Relaxed crystal structures

ZrRhIn5 (P4/mmm), relaxed in r2SCAN:
{"group": "P4/mmm", "cell": {"a": 4.564, "c": 7.288}, "sites": [["Zr", "1a", 0, 0, 0], ["Rh", "1b", 0, 0, 0.5], ["In", "1c", 0.5, 0.5, 0], ["In", "4i", 0, 0.5, 0.2946]]}
